Relaxed structures from a DFT study of interstitial Cl at the Lomer edge dislocation in Si (Fd-3m)

They can include metastable forms and reference structures, such as a clean host or a free molecule. Learned potentials proposed many of the starting structures, and made any amorphous part.

The defect in the perfect supercell (ClSi576, charge +1), relaxed in r2SCAN:
577
Lattice="20.0042 -18.8602 0 20.0042 18.8602 0 0 0 15.3993" pbc="T T T"
Si 20.009 -16.491 0.002
Si 22.232 -15.713 0.002
Si 22.231 -13.355 0.002
Si 15.566 -13.326 0.004
Si 17.792 -12.554 0.002
Si 24.454 -12.575 0.002
Si 11.111 -10.2 0.001
Si 17.788 -10.201 0.001
Si 24.454 -10.215 0
Si 13.336 -9.421 0.001
Si 20.013 -9.423 0
Si 26.679 -9.434 0.001
Si 13.336 -7.066 0.001
Si 20.012 -7.068 -0.001
Si 8.885 -6.285 0.001
Si 15.561 -6.286 0
Si 22.234 -6.283 -0.001
Si 28.907 -6.279 0.017
Si 8.886 -3.93 0
Si 15.561 -3.931 0
Si 22.232 -3.926 -0.001
Si 17.786 -3.15 0
Si 4.435 -3.146 -0.001
Si 11.111 -3.15 0
Si 24.453 -3.137 -0.001
Si 4.438 -0.791 0
Si 11.112 -0.795 0.001
Si 17.788 -0.796 0.001
Si 24.452 -0.78 0
Si 37.79 -0.768 0.003
Si 0.006 0.008 0.003
Si 6.661 -0.012 0
Si 13.337 -0.016 0.001
Si 20.008 -0.004 0
Si 26.672 0.015 0.003
Si 33.349 0.081 0.019
Si 6.66 2.342 0.001
Si 13.338 2.338 0.002
Si 20.008 2.353 0.001
Si 26.672 2.372 0.002
Si 33.344 2.425 0.013
Si 8.884 3.114 0.002
Si 15.566 3.11 0.002
Si 22.228 3.144 0.001
Si 28.889 3.172 0.005
Si 35.576 3.184 0.006
Si 8.879 5.465 0.004
Si 15.571 5.461 0.007
Si 22.227 5.501 0.001
Si 28.891 5.525 0.002
Si 11.104 6.228 0.005
Si 17.784 6.27 0.003
Si 24.447 6.291 0.001
Si 31.116 6.306 0.002
Si 11.104 8.576 0.015
Si 17.782 8.628 0.003
Si 24.445 8.648 0.001
Si 20 9.426 0.001
Si 26.666 9.437 0.001
Si 19.994 11.784 -0.001
Si 26.665 11.793 0.001
Si 22.217 12.572 0
Si 22.216 14.929 -0.001
Si 31.054 -2.95 0.065
Si 31.091 -0.623 0.051
Si 13.38 9.184 0.072
Si 13.388 11.483 0.103
Si 18.898 -15.706 1.927
Si 25.56 -13.366 1.926
Si 18.896 -13.349 1.926
Si 14.451 -12.551 1.929
Si 21.12 -12.569 1.926
Si 14.45 -10.198 1.928
Si 21.12 -10.213 1.925
Si 27.782 -10.231 1.925
Si 9.998 -9.42 1.927
Si 16.675 -9.421 1.926
Si 23.343 -9.429 1.925
Si 9.997 -7.066 1.926
Si 16.674 -7.067 1.925
Si 23.344 -7.072 1.923
Si 30.006 -7.096 1.93
Si 12.223 -6.285 1.926
Si 18.899 -6.287 1.924
Si 25.566 -6.284 1.924
Si 32.223 -6.321 1.882
Si 5.548 -3.929 1.925
Si 12.223 -3.931 1.926
Si 18.899 -3.933 1.924
Si 25.567 -3.925 1.921
Si 32.242 -3.93 1.873
Si 14.448 -3.151 1.926
Si 7.772 -3.148 1.925
Si 21.121 -3.143 1.925
Si 27.79 -3.134 1.921
Si 34.454 -3.121 1.916
Si 1.111 -0.783 1.927
Si 7.774 -0.793 1.926
Si 14.45 -0.796 1.926
Si 21.12 -0.787 1.925
Si 27.785 -0.769 1.927
Si 34.453 -0.76 1.925
Si 3.333 -0.001 1.926
Si 9.999 -0.015 1.927
Si 16.676 -0.017 1.927
Si 23.341 0.003 1.926
Si 36.678 0.018 1.926
Si 9.999 2.338 1.928
Si 16.678 2.336 1.929
Si 3.334 2.356 1.927
Si 23.34 2.361 1.926
Si 29.994 2.428 1.95
Si 36.678 2.376 1.927
Si 5.556 3.137 1.926
Si 12.224 3.113 1.93
Si 18.896 3.134 1.927
Si 25.56 3.152 1.928
Si 32.227 3.186 1.939
Si 12.227 5.465 1.935
Si 18.896 5.491 1.929
Si 25.559 5.509 1.927
Si 32.229 5.536 1.932
Si 7.779 6.272 1.926
Si 21.115 6.285 1.927
Si 27.779 6.302 1.929
Si 21.112 8.642 1.927
Si 27.779 8.657 1.927
Si 10.002 9.405 1.927
Si 16.674 9.413 1.929
Si 23.333 9.432 1.926
Si 16.658 11.781 1.92
Si 23.329 11.789 1.925
Si 18.881 12.572 1.922
Si 25.551 12.576 1.925
Si 18.882 14.933 1.922
Si 21.106 15.719 1.923
Si 29.981 0.088 1.976
Si 14.47 6.19 1.96
Si 14.494 8.521 1.998
Si 20.003 -18.855 3.85
Si 24.452 -10.219 3.849
Si 20.009 -9.428 3.85
Si 26.674 -9.436 3.849
Si 20.01 -7.073 3.849
Si 26.674 -7.078 3.847
Si 22.232 -6.286 3.848
Si 28.895 -6.291 3.848
Si 22.234 -3.929 3.848
Si 28.902 -3.931 3.84
Si 35.558 -3.926 3.842
Si 17.788 -3.153 3.849
Si 31.125 -3.15 3.817
Si 4.437 -3.143 3.849
Si 24.456 -3.14 3.848
Si 17.79 -0.801 3.849
Si 31.123 -0.78 3.846
Si 37.784 -0.779 3.849
Si 13.335 11.777 3.829
Si 19.994 11.787 3.85
Si 15.553 12.573 3.845
Si 22.216 12.575 3.85
Si 22.218 14.932 3.849
Si 17.775 15.723 3.847
Si 20.005 -16.498 3.85
Si 22.228 -15.716 3.85
Si 22.228 -13.359 3.85
Si 15.56 -13.346 3.851
Si 17.785 -12.566 3.851
Si 24.451 -12.577 3.85
Si 11.111 -10.197 3.853
Si 17.785 -10.21 3.85
Si 13.336 -9.419 3.852
Si 13.336 -7.066 3.851
Si 8.883 -6.283 3.851
Si 15.561 -6.286 3.85
Si 8.884 -3.929 3.85
Si 15.562 -3.932 3.85
Si 11.11 -3.15 3.851
Si 4.442 -0.787 3.851
Si 11.112 -0.796 3.851
Si 24.452 -0.782 3.851
Si 6.665 -0.005 3.851
Si 13.337 -0.018 3.852
Si 20.009 -0.005 3.851
Si 26.671 0.009 3.853
Si 33.34 0.018 3.85
Si 13.34 2.336 3.854
Si 6.667 2.351 3.851
Si 20.009 2.352 3.852
Si 26.671 2.368 3.853
Si 33.341 2.377 3.852
Si 8.89 3.131 3.851
Si 15.571 3.097 3.865
Si 22.228 3.144 3.851
Si 28.883 3.183 3.871
Si 35.565 3.157 3.851
Si 15.579 5.443 3.879
Si 8.891 5.488 3.851
Si 22.227 5.502 3.851
Si 28.888 5.534 3.862
Si 11.115 6.266 3.852
Si 17.785 6.274 3.855
Si 24.447 6.292 3.852
Si 31.113 6.31 3.856
Si 11.116 8.624 3.852
Si 17.786 8.635 3.856
Si 24.445 8.649 3.851
Si 13.338 9.409 3.85
Si 20.004 9.428 3.853
Si 26.665 9.44 3.85
Si 26.663 11.795 3.851
Si 18.894 -15.711 5.775
Si 18.894 -13.354 5.775
Si 25.561 -13.364 5.774
Si 14.448 -12.562 5.775
Si 21.118 -12.572 5.775
Si 14.448 -10.206 5.775
Si 21.119 -10.215 5.774
Si 27.785 -10.225 5.773
Si 9.996 -9.416 5.776
Si 16.673 -9.426 5.775
Si 23.341 -9.431 5.774
Si 9.997 -7.063 5.776
Si 16.674 -7.071 5.775
Si 23.341 -7.074 5.773
Si 30.008 -7.083 5.769
Si 12.222 -6.284 5.775
Si 18.898 -6.29 5.774
Si 25.563 -6.288 5.771
Si 32.229 -6.295 5.761
Si 5.547 -3.927 5.775
Si 12.223 -3.931 5.775
Si 18.9 -3.935 5.774
Si 25.568 -3.93 5.771
Si 32.231 -3.933 5.755
Si 14.448 -3.152 5.775
Si 7.772 -3.145 5.775
Si 21.121 -3.146 5.774
Si 27.79 -3.142 5.768
Si 34.448 -3.136 5.767
Si 1.108 -0.783 5.774
Si 7.776 -0.79 5.775
Si 14.451 -0.799 5.776
Si 21.12 -0.789 5.775
Si 27.788 -0.783 5.773
Si 34.452 -0.776 5.772
Si 3.331 0 5.775
Si 10.001 -0.009 5.775
Si 16.68 -0.03 5.777
Si 23.34 0.002 5.775
Si 30.01 0.003 5.774
Si 36.674 0.009 5.774
Si 10.002 2.347 5.775
Si 16.686 2.318 5.78
Si 3.333 2.357 5.775
Si 23.338 2.36 5.776
Si 30.008 2.368 5.775
Si 36.675 2.367 5.775
Si 5.556 3.139 5.775
Si 12.227 3.126 5.775
Si 18.897 3.135 5.777
Si 25.558 3.151 5.777
Si 32.228 3.16 5.775
Si 12.228 5.482 5.775
Si 18.898 5.495 5.779
Si 25.558 5.509 5.777
Si 32.228 5.517 5.775
Si 7.78 6.277 5.774
Si 14.45 6.266 5.776
Si 21.117 6.286 5.777
Si 27.773 6.314 5.78
Si 14.45 8.629 5.776
Si 21.115 8.644 5.778
Si 27.776 8.665 5.778
Si 10.003 9.419 5.773
Si 16.668 9.426 5.776
Si 23.334 9.434 5.777
Si 16.662 11.785 5.775
Si 23.326 11.791 5.777
Si 18.883 12.575 5.775
Si 25.55 12.578 5.776
Si 18.886 14.934 5.773
Si 21.108 15.719 5.774
Si 20.003 -18.855 7.699
Si 20.004 -16.498 7.699
Si 22.227 -15.716 7.699
Si 22.228 -13.359 7.699
Si 15.56 -13.347 7.699
Si 17.784 -12.566 7.699
Si 24.451 -12.577 7.699
Si 11.111 -10.2 7.698
Si 17.785 -10.21 7.699
Si 24.451 -10.22 7.698
Si 13.336 -9.421 7.699
Si 20.009 -9.429 7.699
Si 26.674 -9.437 7.697
Si 13.336 -7.067 7.699
Si 20.009 -7.073 7.699
Si 26.672 -7.079 7.695
Si 8.884 -6.282 7.701
Si 15.561 -6.287 7.699
Si 22.232 -6.287 7.698
Si 28.892 -6.291 7.689
Si 8.885 -3.928 7.7
Si 15.562 -3.933 7.7
Si 22.233 -3.93 7.698
Si 28.899 -3.933 7.695
Si 35.56 -3.925 7.692
Si 17.788 -3.156 7.7
Si 4.435 -3.143 7.701
Si 11.11 -3.149 7.7
Si 24.455 -3.142 7.695
Si 31.12 -3.147 7.688
Si 4.441 -0.787 7.699
Si 11.112 -0.794 7.699
Si 17.79 -0.803 7.702
Si 24.454 -0.784 7.699
Si 31.123 -0.78 7.7
Si 37.784 -0.778 7.698
Si 6.665 -0.005 7.699
Si 13.337 -0.015 7.699
Si 20.009 -0.006 7.7
Si 26.675 0.006 7.697
Si 33.34 0.017 7.695
Si 13.34 2.339 7.697
Si 6.667 2.352 7.699
Si 20.009 2.351 7.701
Si 26.673 2.365 7.699
Si 33.341 2.375 7.697
Si 8.89 3.132 7.699
Si 15.568 3.108 7.692
Si 22.228 3.144 7.701
Si 28.889 3.168 7.689
Si 35.564 3.157 7.698
Si 8.891 5.489 7.698
Si 15.573 5.459 7.684
Si 22.227 5.501 7.702
Si 28.891 5.523 7.695
Si 11.115 6.268 7.698
Si 17.782 6.28 7.701
Si 24.446 6.293 7.701
Si 31.114 6.307 7.696
Si 11.116 8.626 7.695
Si 17.781 8.642 7.702
Si 24.445 8.65 7.702
Si 13.337 9.41 7.699
Si 20.001 9.43 7.701
Si 26.664 9.443 7.703
Si 13.336 11.776 7.692
Si 19.988 11.789 7.704
Si 26.663 11.797 7.702
Si 15.552 12.575 7.703
Si 22.213 12.576 7.703
Si 22.215 14.933 7.702
Si 17.777 15.723 7.698
Si 18.897 -15.706 9.623
Si 25.56 -13.366 9.623
Si 18.896 -13.35 9.624
Si 14.45 -12.554 9.621
Si 21.119 -12.57 9.623
Si 14.45 -10.201 9.623
Si 21.12 -10.214 9.624
Si 27.781 -10.23 9.621
Si 9.998 -9.42 9.624
Si 16.674 -9.422 9.623
Si 23.343 -9.431 9.623
Si 9.998 -7.066 9.624
Si 16.674 -7.068 9.624
Si 23.342 -7.073 9.623
Si 29.999 -7.095 9.609
Si 12.223 -6.285 9.624
Si 18.899 -6.289 9.624
Si 25.564 -6.287 9.62
Si 32.214 -6.311 9.623
Si 5.548 -3.928 9.625
Si 12.224 -3.931 9.624
Si 18.9 -3.935 9.625
Si 25.563 -3.928 9.621
Si 32.251 -3.937 9.611
Si 14.449 -3.151 9.624
Si 7.772 -3.146 9.625
Si 21.121 -3.144 9.623
Si 27.785 -3.139 9.618
Si 34.456 -3.12 9.614
Si 1.11 -0.782 9.623
Si 7.774 -0.792 9.624
Si 14.45 -0.796 9.624
Si 21.121 -0.788 9.624
Si 27.787 -0.776 9.625
Si 34.454 -0.76 9.62
Si 3.333 0 9.623
Si 9.999 -0.013 9.623
Si 16.676 -0.018 9.623
Si 23.342 0.002 9.623
Si 36.678 0.018 9.623
Si 29.994 0.055 9.596
Si 10 2.341 9.622
Si 16.678 2.336 9.621
Si 3.334 2.357 9.623
Si 23.341 2.36 9.625
Si 30.001 2.404 9.613
Si 36.678 2.375 9.623
Si 5.556 3.137 9.623
Si 12.225 3.117 9.622
Si 18.895 3.135 9.624
Si 25.561 3.151 9.623
Si 32.227 3.18 9.613
Si 12.226 5.471 9.618
Si 18.895 5.492 9.624
Si 25.56 5.509 9.624
Si 32.228 5.532 9.619
Si 14.463 6.216 9.604
Si 7.779 6.272 9.623
Si 21.114 6.285 9.625
Si 27.779 6.301 9.622
Si 14.478 8.556 9.579
Si 21.111 8.643 9.626
Si 27.779 8.657 9.624
Si 10.001 9.407 9.619
Si 16.668 9.426 9.629
Si 23.332 9.433 9.626
Si 16.644 11.795 9.643
Si 23.328 11.79 9.626
Si 18.874 12.576 9.633
Si 25.551 12.578 9.626
Si 18.877 14.936 9.629
Si 21.103 15.72 9.628
Si 31.066 -3.044 11.442
Si 20.008 -18.853 11.547
Si 20.008 -16.492 11.548
Si 22.231 -15.714 11.547
Si 22.229 -13.356 11.548
Si 15.564 -13.33 11.546
Si 17.79 -12.556 11.548
Si 24.452 -12.577 11.548
Si 11.112 -10.2 11.549
Si 17.787 -10.202 11.548
Si 24.452 -10.218 11.548
Si 13.337 -9.421 11.549
Si 20.012 -9.424 11.549
Si 26.677 -9.439 11.547
Si 13.336 -7.066 11.549
Si 20.011 -7.07 11.549
Si 26.673 -7.076 11.546
Si 8.885 -6.285 11.55
Si 15.561 -6.286 11.549
Si 22.234 -6.284 11.548
Si 28.899 -6.292 11.528
Si 8.885 -3.93 11.549
Si 15.562 -3.932 11.549
Si 22.231 -3.927 11.548
Si 17.787 -3.151 11.549
Si 4.436 -3.145 11.55
Si 11.11 -3.15 11.549
Si 24.452 -3.138 11.545
Si 4.438 -0.79 11.549
Si 11.112 -0.795 11.549
Si 17.788 -0.796 11.549
Si 24.452 -0.78 11.549
Si 37.788 -0.767 11.548
Si 31.108 -0.686 11.524
Si 6.662 -0.01 11.549
Si 13.337 -0.016 11.549
Si 20.008 -0.004 11.549
Si 26.672 0.014 11.546
Si 33.351 0.069 11.532
Si 6.661 2.345 11.549
Si 13.338 2.338 11.548
Si 20.008 2.352 11.549
Si 26.672 2.371 11.548
Si 33.342 2.416 11.538
Si 8.886 3.119 11.548
Si 15.566 3.109 11.547
Si 22.228 3.144 11.549
Si 28.889 3.172 11.544
Si 35.574 3.178 11.546
Si 8.882 5.472 11.546
Si 15.571 5.459 11.542
Si 22.227 5.501 11.55
Si 28.891 5.525 11.548
Si 11.108 6.239 11.546
Si 17.783 6.272 11.549
Si 24.447 6.291 11.549
Si 31.116 6.306 11.548
Si 11.106 8.59 11.535
Si 17.78 8.631 11.549
Si 24.445 8.648 11.55
Si 13.364 9.267 11.5
Si 26.666 9.437 11.549
Si 13.361 11.595 11.453
Si 26.665 11.793 11.549
Si 22.217 14.93 11.55
Si 28.883 -3.925 11.556
Si 35.523 -3.895 11.562
Si 19.999 9.427 11.551
Si 19.992 11.785 11.551
Si 15.52 12.575 11.583
Si 22.216 12.573 11.551
Si 17.762 15.725 11.557
Si 32.216 -3.123 13.444
Si 18.931 -15.663 13.475
Si 25.546 -13.382 13.474
Si 18.915 -13.318 13.475
Si 14.451 -12.554 13.475
Si 21.135 -12.552 13.474
Si 27.753 -10.273 13.475
Si 14.45 -10.201 13.475
Si 21.128 -10.2 13.474
Si 9.999 -9.42 13.475
Si 16.675 -9.422 13.475
Si 23.35 -9.422 13.474
Si 29.893 -7.176 13.474
Si 9.998 -7.066 13.475
Si 16.674 -7.067 13.474
Si 23.347 -7.066 13.473
Si 32.2 -7.093 13.469
Si 12.223 -6.285 13.475
Si 18.899 -6.286 13.474
Si 25.57 -6.28 13.472
Si 5.548 -3.93 13.474
Si 12.224 -3.931 13.474
Si 18.898 -3.931 13.474
Si 25.559 -3.923 13.471
Si 14.448 -3.15 13.474
Si 7.773 -3.148 13.474
Si 21.12 -3.143 13.473
Si 27.774 -3.121 13.47
Si 34.569 -2.838 13.465
Si 1.105 -0.786 13.474
Si 7.774 -0.793 13.474
Si 14.45 -0.796 13.474
Si 21.12 -0.786 13.474
Si 27.782 -0.763 13.474
Si 34.537 -0.539 13.476
Si 3.327 -0.005 13.475
Si 9.999 -0.015 13.474
Si 16.675 -0.017 13.474
Si 23.341 0.004 13.474
Si 29.994 0.053 13.475
Si 36.762 0.121 13.476
Si 9.999 2.339 13.474
Si 16.678 2.336 13.475
Si 3.326 2.35 13.474
Si 23.34 2.361 13.475
Si 30.002 2.404 13.472
Si 36.718 2.453 13.476
Si 5.549 3.125 13.475
Si 12.224 3.115 13.474
Si 18.896 3.134 13.475
Si 25.56 3.152 13.475
Si 32.23 3.176 13.475
Si 12.225 5.468 13.474
Si 18.895 5.491 13.475
Si 25.559 5.509 13.475
Si 32.229 5.529 13.475
Si 7.765 6.239 13.475
Si 14.46 6.221 13.471
Si 21.115 6.284 13.475
Si 27.779 6.302 13.475
Si 14.468 8.565 13.472
Si 21.112 8.642 13.475
Si 27.779 8.657 13.475
Si 9.973 9.328 13.475
Si 16.669 9.407 13.476
Si 23.333 9.431 13.475
Si 16.66 11.768 13.48
Si 23.329 11.788 13.475
Si 18.88 12.572 13.475
Si 25.552 12.575 13.475
Si 18.88 14.931 13.474
Si 21.105 15.717 13.473
Cl 32.905 -5.108 13.863
Si 26.679 -7.068 15.397
Si 28.897 -3.907 15.379
Si 35.539 -3.902 15.38
Si 15.529 12.549 15.388
Si 17.77 15.725 15.395
